Relaxed structures from a DFT study of the aqueous cleavage of the Si-O bond of Si(OSiH3)2F-OSiH3 (a cluster model of SiO2) by HCl; 3 further explicit waters, its parts already together

They can include metastable forms and fragments. Learned potentials proposed many of the starting structures.

The products' complex (1 Cl, 1 F, 16 H, 6 O and 4 Si atoms, singlet), relaxed in B3LYP-D4 in a continuum of water:
28
pbc="F F F"
F -0.441 2.008 -0.591
Si 0.921 1.665 0.171
O 0.561 1.217 1.653
Si 0.768 0.748 3.226
O 1.726 0.56 -0.652
Si 2.795 0.05 -1.813
O -0.739 -1.413 0.019
Si 0.518 -2.385 0.463
Cl 1.988 3.421 0.199
O -2.729 0.155 1.045
O -1.264 -0.685 -2.463
O -3.336 0.847 -1.559
H 2.133 0.203 3.399
H 0.577 1.936 4.087
H -0.248 -0.281 3.531
H 3.741 -0.892 -1.18
H 3.515 1.228 -2.35
H 2.026 -0.62 -2.884
H 1.412 -2.631 -0.695
H -0.002 -3.683 0.961
H 1.288 -1.745 1.554
H -3.21 0.637 -0.6
H -0.863 -1.163 -0.945
H -2.344 0.921 1.497
H -0.589 -0.106 -2.848
H -2.028 -0.091 -2.246
H -4.217 0.511 -1.781
H -1.959 -0.413 0.804

An intermediate (1 Cl, 1 F, 16 H, 6 O and 4 Si atoms, singlet), relaxed in B3LYP-D4 in a continuum of water:
28
pbc="F F F"
F 1.197 -2.146 -0.319
Si 0.311 -0.961 0.525
O 1.486 0.189 0.296
Si 3.06 0.018 -0.23
O 0.291 -1.854 1.894
Si -0.212 -1.88 3.462
O -0.954 -1.041 -0.545
Si -1.255 -2.152 -1.754
Cl -0.941 0.735 1.685
O -2.516 1.146 -1.229
O -0.695 2.642 -2.081
O 0.902 2.86 -0.162
H 3.104 -0.332 -1.667
H 3.696 1.338 -0.024
H 3.768 -1.006 0.571
H -1.688 -1.83 3.565
H 0.258 -3.176 4.012
H 0.395 -0.784 4.25
H -0.28 -2.012 -2.858
H -1.229 -3.53 -1.215
H -2.613 -1.839 -2.254
H -0.027 2.777 -1.276
H -2.016 0.413 -0.798
H -2.998 1.583 -0.509
H -1.493 2.045 -1.737
H -1.048 3.512 -2.339
H 0.495 3.352 0.569
H 1.003 1.936 0.169

An intermediate (1 Cl, 1 F, 16 H, 6 O and 4 Si atoms, singlet), relaxed in B3LYP-D4 in a continuum of water:
28
pbc="F F F"
F 0.18 -0.925 -2.555
Si 0.742 -0.764 -1.043
O 0.933 -2.067 -0.081
Si 2.019 -3.205 0.437
O 1.031 0.763 -0.52
Si 2.008 2.052 -0.917
O -0.982 -0.657 -0.446
Si -1.76 -1.752 0.585
Cl 2.869 -0.977 -1.88
O -2.225 2.798 0.959
O -0.069 1.512 2.026
O -2.167 1.329 -1.23
H 1.295 -4.015 1.443
H 2.446 -4.07 -0.684
H 3.191 -2.557 1.067
H 2.092 2.203 -2.386
H 1.348 3.238 -0.326
H 3.354 1.889 -0.327
H -1.12 -1.744 1.915
H -1.76 -3.101 -0.013
H -3.141 -1.228 0.678
H -0.268 0.76 2.604
H -1.971 3.724 0.828
H -2.248 1.946 -0.439
H -1.459 2.379 1.427
H 0.281 1.118 1.203
H -3.072 1.128 -1.519
H -1.547 0.223 -0.803

A reactant or product on its own (1 Cl, 1 F, 6 H, 2 O and 3 Si atoms, singlet), relaxed in B3LYP-D4 in a continuum of water:
13
pbc="F F F"
F -0.709 2.546 -0.479
Si -0.402 1.15 0.24
Cl -0.389 1.54 2.252
O 1.028 0.634 -0.238
Si 2.63 0.231 -0.107
O -1.586 0.149 -0.127
Si -2.299 -1.339 -0.293
H 3.393 1.072 -1.055
H 3.074 0.477 1.283
H 2.771 -1.2 -0.453
H -1.294 -2.3 -0.8
H -3.413 -1.191 -1.253
H -2.804 -1.769 1.03
